Relaxed structures: P21/m TaSe3(001) on Fm-3m Cu(100)

3 cells of TaSe3(001) on 16 of Cu(100), with [010] along [011]; the film is strained by +2.2% and −4.3% in the plane and +1.9% along its normal. The learned potential PET-MAD placed the film on the substrate, for up to three pairs of terminations. DFT then relaxed up to 6 Å on each side of the interface, with the rest of the substrate held and the rest of the film rigid, and the same atoms of each slab alone.

The interface (112 Cu, 72 Se and 24 Ta atoms), relaxed in r2SCAN+rVV10:
208
Lattice="10.0957 0 0 0 10.0957 0 0 0 44.8" pbc="T T F"
Cu 0 2.523 6.693
Cu 2.524 2.523 6.693
Cu 5.048 2.523 6.693
Cu 7.572 2.523 6.693
Cu 0 5.047 6.693
Cu 2.524 5.047 6.693
Cu 5.048 5.047 6.693
Cu 7.572 5.047 6.693
Cu 0 7.571 6.693
Cu 2.524 7.571 6.693
Cu 5.048 7.571 6.693
Cu 7.572 7.571 6.693
Cu 0 10.095 6.693
Cu 2.524 10.095 6.693
Cu 5.048 10.095 6.693
Cu 7.572 10.095 6.693
Cu 1.261 1.261 8.411
Cu 3.785 1.261 8.411
Cu 6.309 1.261 8.411
Cu 8.833 1.261 8.411
Cu 1.261 3.784 8.411
Cu 3.785 3.784 8.411
Cu 6.309 3.784 8.411
Cu 8.833 3.784 8.411
Cu 1.261 6.308 8.411
Cu 3.785 6.308 8.411
Cu 6.309 6.308 8.411
Cu 8.833 6.308 8.411
Cu 1.261 8.832 8.411
Cu 3.785 8.832 8.411
Cu 6.309 8.832 8.411
Cu 8.833 8.832 8.411
Cu 0.001 0.001 10.189
Cu 2.525 0.001 10.189
Cu 5.048 0.001 10.189
Cu 7.572 0.001 10.189
Cu 0.001 2.525 10.189
Cu 2.525 2.525 10.189
Cu 5.048 2.525 10.189
Cu 7.572 2.525 10.189
Cu 0.001 5.049 10.189
Cu 2.525 5.049 10.189
Cu 5.048 5.049 10.189
Cu 7.572 5.049 10.189
Cu 0.001 7.573 10.189
Cu 2.525 7.573 10.189
Cu 5.048 7.573 10.189
Cu 7.572 7.573 10.189
Cu 1.262 1.262 11.943
Cu 3.786 1.262 11.943
Cu 6.31 1.262 11.943
Cu 8.834 1.262 11.943
Cu 1.262 3.786 11.943
Cu 3.786 3.786 11.943
Cu 6.31 3.786 11.943
Cu 8.834 3.786 11.943
Cu 1.262 6.31 11.943
Cu 3.786 6.31 11.943
Cu 6.31 6.31 11.943
Cu 8.834 6.31 11.943
Cu 1.262 8.834 11.943
Cu 3.786 8.834 11.943
Cu 6.31 8.834 11.943
Cu 8.834 8.834 11.943
Cu 5.046 0.002 13.703
Cu 2.523 2.534 13.712
Cu 5.048 2.546 13.716
Cu 7.572 2.531 13.71
Cu 10.095 2.524 13.704
Cu -0.001 5.041 13.71
Cu 2.524 5.058 13.71
Cu 5.048 5.071 13.713
Cu 7.571 5.055 13.71
Cu 0.001 7.556 13.709
Cu 2.536 7.561 13.717
Cu 5.046 7.563 13.719
Cu 7.559 7.561 13.716
Cu 0 10.082 13.707
Cu 2.535 10.089 13.708
Cu 7.56 10.087 13.71
Cu 1.266 1.243 15.465
Cu 8.828 1.24 15.466
Cu 3.795 1.266 15.477
Cu 6.296 1.265 15.476
Cu 1.259 3.783 15.502
Cu 3.78 3.844 15.5
Cu 6.315 3.836 15.502
Cu 8.834 3.775 15.503
Cu 1.272 6.293 15.508
Cu 8.825 6.291 15.503
Cu 1.275 8.808 15.479
Cu 3.809 8.838 15.511
Cu 6.279 8.835 15.509
Cu 8.822 8.805 15.478
Cu 3.797 6.33 15.561
Cu 6.296 6.325 15.555
Cu 0.003 2.509 17.199
Cu 7.541 2.542 17.202
Cu 2.549 2.556 17.2
Cu 5.042 2.623 17.204
Cu 10.095 7.517 17.23
Cu 2.476 10.048 17.242
Cu 7.606 10.034 17.237
Cu 10.089 9.997 17.242
Cu 5.056 0.057 17.332
Cu 2.485 5.044 17.316
Cu 7.61 5.037 17.313
Cu 10.09 5.023 17.272
Cu 5.053 5.092 17.325
Cu 7.583 7.549 17.269
Cu 2.508 7.561 17.285
Cu 5.051 7.644 17.405
Se 3.453 1.135 19.07
Se 6.803 1.144 19.118
Se 0.075 1.185 19.218
Se 3.437 7.694 19.516
Se 6.813 7.696 19.534
Se 0.073 7.707 19.572
Se 1.776 4.758 19.7
Se 5.119 4.772 19.729
Se 8.472 4.753 19.688
Ta 1.765 9.59 20.266
Ta 5.123 9.578 20.258
Ta 8.484 9.593 20.279
Ta 0.074 5.643 21.511
Ta 3.44 5.63 21.534
Ta 6.806 5.633 21.529
Se 0.078 0.416 22.005
Se 3.442 0.428 21.972
Se 6.801 0.427 21.985
Se 1.755 3.744 22.228
Se 5.124 3.738 22.25
Se 8.491 3.746 22.221
Se 1.761 7.544 22.258
Se 5.122 7.547 22.252
Se 8.486 7.543 22.263
Se 0.077 5.771 24.318
Se 3.443 5.771 24.318
Se 6.808 5.771 24.318
Se 0.072 9.603 24.469
Se 3.438 9.603 24.469
Se 6.803 9.603 24.469
Se 1.759 2.873 24.754
Se 5.125 2.873 24.754
Se 8.49 2.873 24.754
Ta 1.757 7.641 25.033
Ta 5.123 7.641 25.033
Ta 8.488 7.641 25.033
Ta 0.077 3.854 26.477
Ta 3.442 3.854 26.477
Ta 6.807 3.854 26.477
Se 0.078 8.668 26.766
Se 3.443 8.668 26.766
Se 6.808 8.668 26.766
Se 1.76 5.795 27.072
Se 5.125 5.795 27.072
Se 8.49 5.795 27.072
Se 1.76 2.171 27.583
Se 5.125 2.171 27.583
Se 8.49 2.171 27.583
Se 0.074 4.183 29.294
Se 3.439 4.183 29.294
Se 6.804 4.183 29.294
Se 0.077 0.562 29.804
Se 3.442 0.562 29.804
Se 6.808 0.562 29.804
Se 1.758 7.78 30.109
Se 5.124 7.78 30.109
Se 8.489 7.78 30.109
Ta 1.757 2.504 30.405
Ta 5.123 2.504 30.405
Ta 8.488 2.504 30.405
Ta 0.074 8.814 31.838
Ta 3.439 8.814 31.838
Ta 6.804 8.814 31.838
Se 0.075 3.479 32.135
Se 3.44 3.479 32.135
Se 6.805 3.479 32.135
Se 1.757 6.859 32.403
Se 5.122 6.859 32.403
Se 8.488 6.859 32.403
Se 1.758 0.588 32.558
Se 5.123 0.588 32.558
Se 8.489 0.588 32.558
Se 0.077 8.856 34.585
Se 3.442 8.856 34.585
Se 6.807 8.856 34.585
Se 0.075 2.596 34.796
Se 3.441 2.596 34.796
Se 6.806 2.596 34.796
Se 1.76 5.893 34.985
Se 5.125 5.893 34.985
Se 8.49 5.893 34.985
Ta 1.758 0.628 35.3
Ta 5.124 0.628 35.3
Ta 8.489 0.628 35.3
Ta 0.077 6.91 36.675
Ta 3.442 6.91 36.675
Ta 6.808 6.91 36.675
Se 0.076 1.582 37.049
Se 3.441 1.582 37.049
Se 6.806 1.582 37.049
Se 1.759 8.847 37.33
Se 5.124 8.847 37.33
Se 8.49 8.847 37.33
Se 1.751 5.74 38.199
Se 5.117 5.74 38.199
Se 8.482 5.74 38.199

The strained slab of P21/m TaSe3(001) alone (72 Se and 24 Ta atoms), relaxed in r2SCAN+rVV10:
96
Lattice="10.0957 0 0 0 10.0957 0 0 0 33.6" pbc="T T F"
Se 0.068 0.586 7.065
Se 3.433 0.585 7.065
Se 6.798 0.585 7.065
Se 0.068 7.575 7.897
Se 3.433 7.575 7.898
Se 6.798 7.575 7.898
Se 1.752 4.79 8.165
Se 5.117 4.79 8.165
Se 8.482 4.79 8.165
Ta 1.751 9.492 8.558
Ta 5.116 9.492 8.558
Ta 8.482 9.492 8.558
Ta 0.07 5.686 9.914
Ta 3.435 5.686 9.914
Ta 6.8 5.686 9.914
Se 0.068 0.415 10.258
Se 3.433 0.415 10.258
Se 6.798 0.415 10.257
Se 1.752 3.755 10.49
Se 5.117 3.755 10.491
Se 8.482 3.754 10.49
Se 1.751 7.574 10.648
Se 5.116 7.574 10.648
Se 8.482 7.574 10.648
Se 0.071 5.768 12.672
Se 3.436 5.768 12.672
Se 6.801 5.768 12.672
Se 0.066 9.6 12.823
Se 3.431 9.6 12.823
Se 6.797 9.6 12.823
Se 1.753 2.869 13.108
Se 5.118 2.869 13.108
Se 8.483 2.869 13.108
Ta 1.751 7.637 13.387
Ta 5.116 7.637 13.387
Ta 8.482 7.637 13.387
Ta 0.07 3.85 14.831
Ta 3.436 3.85 14.831
Ta 6.801 3.85 14.831
Se 0.072 8.664 15.119
Se 3.437 8.664 15.119
Se 6.802 8.664 15.119
Se 1.753 5.792 15.425
Se 5.119 5.792 15.425
Se 8.484 5.792 15.425
Se 1.753 2.168 15.937
Se 5.119 2.168 15.937
Se 8.484 2.168 15.937
Se 0.068 4.179 17.648
Se 3.433 4.179 17.648
Se 6.798 4.179 17.648
Se 0.071 0.559 18.158
Se 3.436 0.559 18.158
Se 6.801 0.559 18.158
Se 1.752 7.776 18.462
Se 5.117 7.776 18.462
Se 8.482 7.776 18.462
Ta 1.751 2.501 18.758
Ta 5.116 2.501 18.758
Ta 8.482 2.501 18.758
Ta 0.067 8.811 20.192
Ta 3.433 8.811 20.192
Ta 6.798 8.811 20.192
Se 0.069 3.476 20.488
Se 3.434 3.476 20.488
Se 6.799 3.476 20.488
Se 1.751 6.856 20.756
Se 5.116 6.856 20.756
Se 8.481 6.856 20.756
Se 1.752 0.584 20.911
Se 5.117 0.584 20.911
Se 8.482 0.584 20.911
Se 0.071 8.853 22.939
Se 3.436 8.853 22.939
Se 6.801 8.853 22.939
Se 0.069 2.593 23.149
Se 3.434 2.593 23.149
Se 6.799 2.593 23.149
Se 1.753 5.89 23.338
Se 5.118 5.89 23.338
Se 8.484 5.89 23.338
Ta 1.752 0.624 23.654
Ta 5.117 0.624 23.654
Ta 8.483 0.624 23.654
Ta 0.071 6.907 25.029
Ta 3.436 6.907 25.029
Ta 6.801 6.907 25.029
Se 0.069 1.578 25.403
Se 3.434 1.578 25.403
Se 6.8 1.578 25.403
Se 1.753 8.844 25.683
Se 5.118 8.844 25.683
Se 8.483 8.844 25.683
Se 1.745 5.736 26.553
Se 5.11 5.736 26.553
Se 8.476 5.736 26.553
